Relaxed point defects in BaAgCuTe2 (Pnma)

Each is one defect in a periodic cell, named by the atoms that it adds and removes. Nearby atoms may have rearranged, and its site needn't be the most stable one. Unless it was free, the lattice is the bulk crystal's, which may come from another functional.

One interstitial H atom (Ag12Ba12Cu12HTe24, charge +1), loosely relaxed in r2SCAN:
61
Lattice="-10.5753 0 0 0 0 -11.731 0 -13.5531 0" pbc="T T T"
Te -6.864 -12.407 -11.481
Te -7.223 -7.884 -11.43
Te -7.224 -3.38 -11.429
Cu -9.884 -7.935 -11.239
Cu -9.879 -3.419 -11.236
Cu -10.245 -12.419 -11.142
H -8.571 -12.235 -10.912
Ag -5.866 -5.629 -10.476
Ag -5.797 -10.029 -10.449
Ag -5.855 -1.225 -10.386
Te -10.258 -5.667 -9.782
Te -10.264 -1.135 -9.772
Te -10.272 -10.168 -9.749
Ba -2.72 -12.415 -9.457
Ba -2.608 -7.877 -9.506
Ba -2.606 -3.399 -9.51
Ba -7.878 -12.418 -8.03
Ba -7.885 -7.877 -8.047
Ba -7.894 -3.402 -8.047
Te -4.981 -10.141 -7.784
Te -4.981 -5.644 -7.812
Te -4.968 -1.135 -7.76
Ag -0.593 -10.148 -7.068
Ag -0.554 -5.622 -7.11
Ag -0.598 -1.095 -7.105
Cu -4.595 -12.386 -6.327
Cu -4.587 -7.873 -6.343
Cu -4.581 -3.419 -6.343
Te -1.915 -7.866 -6.168
Te -1.912 -3.379 -6.168
Te -1.936 -12.403 -6.132
Te -8.637 -10.152 -5.565
Te -8.645 -1.136 -5.563
Te -8.644 -5.641 -5.546
Cu -5.978 -10.118 -5.355
Cu -5.984 -5.609 -5.375
Cu -5.983 -1.11 -5.343
Ag -9.979 -12.418 -4.673
Ag -9.993 -7.903 -4.624
Ag -9.999 -3.395 -4.601
Te -5.608 -12.392 -3.913
Te -5.578 -7.872 -3.906
Te -5.585 -3.363 -3.906
Ba -2.628 -10.097 -3.677
Ba -2.673 -5.628 -3.653
Ba -2.642 -1.158 -3.673
Ba -7.942 -10.105 -2.23
Ba -7.954 -5.624 -2.2
Ba -7.962 -1.148 -2.222
Te -0.238 -12.385 -1.953
Te -0.294 -7.867 -1.944
Te -0.317 -3.351 -1.933
Ag -4.296 -12.4 -1.5
Ag -4.705 -7.899 -1.228
Ag -4.706 -3.39 -1.238
Cu -0.683 -10.11 -0.479
Cu -0.7 -5.61 -0.479
Cu -0.717 -1.096 -0.481
Te -3.336 -10.141 -0.274
Te -3.364 -5.637 -0.282
Te -3.384 -1.121 -0.264

One interstitial H atom (Ag12Ba12Cu12HTe24, charge -1), relaxed in r2SCAN:
61
Lattice="-10.5753 0 0 0 0 -11.731 0 -13.5531 0" pbc="T T T"
Cu -0.688 -5.804 -11.727
Cu -9.994 -3.144 -11.629
Te -7.204 -12.351 -11.49
Te -7.341 -3.314 -11.467
Te -7.287 -7.831 -11.399
H -0.643 -4.188 -11.435
Cu -9.884 -12.446 -11.246
Cu -9.962 -7.972 -11.152
Ag -5.86 -1.084 -10.603
Ag -5.884 -10.064 -10.477
Ag -5.884 -5.536 -10.545
Te -10.284 -10.256 -9.759
Te -10.255 -1.13 -9.823
Ba -2.368 -3.537 -9.596
Ba -2.591 -12.546 -9.519
Ba -2.622 -7.994 -9.394
Te -10.298 -6.064 -9.288
Ba -7.887 -12.378 -8.137
Ba -7.961 -3.435 -8.128
Ba -7.821 -7.934 -7.985
Te -4.986 -1.205 -7.9
Te -4.986 -10.24 -7.779
Te -4.997 -5.697 -7.819
Ag -0.599 -10.154 -7.087
Ag -0.544 -1.192 -7.079
Ag -0.595 -5.715 -6.634
Cu -4.589 -12.561 -6.371
Cu -4.706 -3.434 -6.353
Cu -4.675 -7.937 -6.261
Te -1.917 -12.445 -6.178
Te -2.046 -3.388 -6.224
Te -2.03 -7.995 -6.009
Te -8.525 -1.031 -5.702
Te -8.693 -10.137 -5.533
Te -8.532 -5.63 -5.51
Cu -6.035 -10.075 -5.359
Cu -5.874 -1.141 -5.417
Cu -5.878 -5.605 -5.322
Ag -9.991 -3.286 -5.071
Ag -9.986 -12.447 -4.656
Ag -10.021 -7.819 -4.61
Te -5.591 -12.367 -3.936
Te -5.62 -7.865 -3.821
Te -5.562 -3.35 -3.847
Ba -2.706 -1.113 -3.715
Ba -2.713 -10.205 -3.592
Ba -2.643 -5.583 -3.577
Te -0.217 -3.043 -2.408
Ba -7.961 -1.06 -2.31
Ba -8 -10.068 -2.187
Ba -8.118 -5.543 -2.165
Te -0.288 -12.307 -1.983
Te -0.341 -7.802 -1.872
Ag -4.686 -12.54 -1.255
Ag -4.771 -8.045 -1.132
Ag -4.751 -3.509 -1.074
Cu -0.635 -0.995 -0.611
Cu -0.693 -10.109 -0.486
Te -3.308 -1.226 -0.316
Te -3.356 -10.265 -0.227
Te -3.377 -5.798 -0.233

One interstitial H atom (Ag12Ba12Cu12HTe24, atomic moments summing to 0.7 μB), loosely relaxed in r2SCAN:
61
Lattice="-10.5753 0 0 0 0 -11.731 0 -13.5531 0" pbc="T T T"
Te -7.192 -3.387 -11.462
Te -7.34 -12.434 -11.45
H -0.955 -11.89 -11.378
Te -7.182 -7.908 -11.443
Cu -10.035 -12.459 -11.254
Cu -9.863 -3.348 -11.256
Cu -9.836 -7.803 -11.202
Ag -5.942 -10.219 -10.467
Ag -5.859 -5.642 -10.481
Ag -5.882 -1.089 -10.54
Te -10.246 -5.577 -9.769
Te -10.276 -1.133 -9.781
Te -10.191 -9.97 -9.647
Ba -2.642 -12.406 -9.507
Ba -2.601 -7.889 -9.505
Ba -2.612 -3.376 -9.525
Ba -7.91 -12.409 -8.077
Ba -7.843 -7.857 -8.055
Ba -7.875 -3.41 -8.093
Te -4.984 -10.177 -7.824
Te -4.964 -5.634 -7.809
Te -5.006 -1.133 -7.84
Ag -0.58 -5.654 -7.097
Ag -0.582 -1.106 -7.081
Ag -0.579 -10.178 -7.022
Cu -4.591 -7.917 -6.36
Cu -4.668 -12.445 -6.342
Cu -4.585 -3.373 -6.347
Te -1.991 -12.428 -6.175
Te -1.919 -3.388 -6.156
Te -1.929 -7.901 -6.121
Te -8.611 -10.139 -5.572
Te -8.655 -5.669 -5.553
Te -8.61 -1.188 -5.621
Cu -5.958 -10.207 -5.381
Cu -5.984 -5.672 -5.377
Cu -5.962 -1.151 -5.378
Ag -9.98 -12.452 -4.867
Ag -9.999 -7.925 -4.559
Ag -9.985 -3.398 -4.626
Te -5.588 -12.444 -3.881
Te -5.585 -7.93 -3.924
Te -5.578 -3.414 -3.916
Ba -2.674 -1.163 -3.67
Ba -2.667 -10.204 -3.64
Ba -2.665 -5.661 -3.646
Ba -7.928 -1.169 -2.254
Te -0.213 -12.543 -2.191
Ba -7.954 -10.174 -2.22
Ba -7.954 -5.668 -2.197
Te -0.301 -3.454 -1.961
Te -0.33 -8.024 -1.874
Ag -4.688 -7.86 -1.272
Ag -4.673 -3.374 -1.256
Ag -4.743 -12.441 -1.178
Cu -0.668 -1.185 -0.566
Cu -0.69 -5.703 -0.477
Cu -0.785 -10.382 -0.324
Te -3.428 -10.143 -0.279
Te -3.348 -5.634 -0.277
Te -3.337 -1.116 -0.304
